Relaxed structures: Fm-3m Ir(111) on Fm-3m LaSb(100)

10 cells of Ir(111) on 3 of LaSb(100), with [1-21] along [011]; the film is strained by +2.4% and −1.5% in the plane and −0.1% along its normal. The learned potential PET-MAD placed the film on the substrate, for up to three pairs of terminations. DFT then relaxed up to 6 Å on each side of the interface, with the rest of the substrate held and the rest of the film rigid, and the same atoms of each slab alone.

The interface (Ir60La12Sb12), relaxed in r2SCAN+rVV10:
84
Lattice="4.6235 0 0 0 13.8706 0 0 0 38.4" pbc="T T F"
Sb 4.62 0.015 7.557
Sb 4.62 4.638 7.557
Sb 4.62 9.261 7.557
La 2.312 2.329 7.718
La 2.312 6.953 7.718
La 2.312 11.577 7.718
La 0.005 0.013 10.846
La 0.005 4.637 10.846
La 0.005 9.26 10.846
Sb 2.307 2.323 10.876
Sb 2.307 6.946 10.876
Sb 2.307 11.57 10.876
Sb 4.616 -0.001 14.062
La 2.298 2.31 14.126
Sb 4.613 4.63 14.081
La 2.303 6.934 14.126
Sb 4.613 9.238 14.081
La 2.298 11.558 14.126
La 4.593 4.561 17.325
La 4.593 9.274 17.325
La 4.561 13.853 17.299
Sb 2.236 2.255 17.455
Sb 2.238 11.579 17.455
Sb 2.364 6.916 17.597
Ir 1.054 1.377 19.847
Ir 1.053 12.439 19.846
Ir 3.35 2.764 19.865
Ir 1.027 4.119 19.948
Ir 3.297 5.524 19.875
Ir 0.982 6.908 19.876
Ir 3.298 8.292 19.875
Ir 3.349 11.052 19.864
Ir 3.326 13.843 19.941
Ir 1.026 9.696 19.95
Ir 0.29 13.842 22.038
Ir 2.587 1.361 22.115
Ir 0.261 2.732 22.077
Ir 2.605 4.129 22.101
Ir 0.263 5.52 22.066
Ir 2.565 6.907 22.12
Ir 0.263 8.294 22.066
Ir 2.605 9.685 22.101
Ir 0.26 11.083 22.077
Ir 2.587 12.453 22.116
Ir 4.145 1.357 24.282
Ir 1.834 2.747 24.297
Ir 4.142 4.13 24.287
Ir 1.827 5.515 24.288
Ir 4.142 6.907 24.276
Ir 1.827 8.299 24.288
Ir 4.142 9.683 24.287
Ir 1.834 11.067 24.297
Ir 4.145 12.457 24.282
Ir 1.83 13.842 24.285
Ir 1.069 1.359 26.503
Ir 3.381 2.746 26.503
Ir 1.069 4.133 26.503
Ir 3.381 5.521 26.503
Ir 1.069 6.908 26.503
Ir 3.381 8.295 26.503
Ir 1.069 9.682 26.503
Ir 3.381 11.069 26.503
Ir 1.069 12.456 26.503
Ir 3.381 13.843 26.503
Ir 2.63 1.358 28.697
Ir 0.318 2.745 28.697
Ir 2.63 4.132 28.697
Ir 0.318 5.519 28.697
Ir 2.63 6.907 28.697
Ir 0.318 8.294 28.697
Ir 2.63 9.681 28.697
Ir 0.318 11.068 28.697
Ir 2.63 12.455 28.697
Ir 0.318 13.842 28.697
Ir 4.187 1.356 30.852
Ir 1.875 2.743 30.852
Ir 4.187 4.13 30.852
Ir 1.875 5.517 30.852
Ir 4.187 6.904 30.852
Ir 1.875 8.291 30.852
Ir 4.187 9.678 30.852
Ir 1.875 11.065 30.852
Ir 4.187 12.452 30.852
Ir 1.875 13.839 30.852

The strained slab of Fm-3m Ir(111) alone (Ir60), relaxed in r2SCAN+rVV10:
60
Lattice="4.6235 0 0 0 13.8706 0 0 0 24" pbc="T T F"
Ir 1.009 1.356 6.541
Ir 3.321 2.742 6.541
Ir 1.009 4.13 6.541
Ir 3.321 5.517 6.541
Ir 1.009 6.904 6.541
Ir 3.321 8.29 6.541
Ir 1.009 9.678 6.541
Ir 3.321 11.065 6.54
Ir 1.009 12.451 6.541
Ir 3.321 13.839 6.541
Ir 2.58 1.355 8.701
Ir 0.269 2.742 8.702
Ir 2.581 4.129 8.702
Ir 0.269 5.517 8.702
Ir 2.581 6.904 8.701
Ir 0.269 8.291 8.701
Ir 2.581 9.677 8.701
Ir 0.269 11.065 8.702
Ir 2.581 12.452 8.702
Ir 0.269 13.839 8.701
Ir 4.136 1.355 10.9
Ir 1.825 2.743 10.9
Ir 4.136 4.13 10.9
Ir 1.825 5.517 10.9
Ir 4.136 6.904 10.9
Ir 1.825 8.291 10.9
Ir 4.136 9.678 10.9
Ir 1.825 11.065 10.9
Ir 4.136 12.452 10.9
Ir 1.825 13.839 10.9
Ir 1.06 1.357 13.117
Ir 3.372 2.744 13.117
Ir 1.06 4.131 13.117
Ir 3.372 5.518 13.117
Ir 1.06 6.905 13.117
Ir 3.372 8.292 13.117
Ir 1.06 9.679 13.117
Ir 3.372 11.066 13.117
Ir 1.06 12.453 13.117
Ir 3.372 13.84 13.117
Ir 2.621 1.355 15.311
Ir 0.309 2.743 15.311
Ir 2.621 4.13 15.311
Ir 0.309 5.517 15.311
Ir 2.621 6.904 15.311
Ir 0.309 8.291 15.311
Ir 2.621 9.678 15.311
Ir 0.309 11.065 15.311
Ir 2.621 12.452 15.311
Ir 0.309 13.839 15.311
Ir 4.178 1.353 17.466
Ir 1.867 2.74 17.466
Ir 4.178 4.127 17.466
Ir 1.867 5.514 17.466
Ir 4.178 6.901 17.466
Ir 1.867 8.288 17.466
Ir 4.178 9.675 17.466
Ir 1.867 11.062 17.466
Ir 4.178 12.449 17.466
Ir 1.867 13.836 17.466
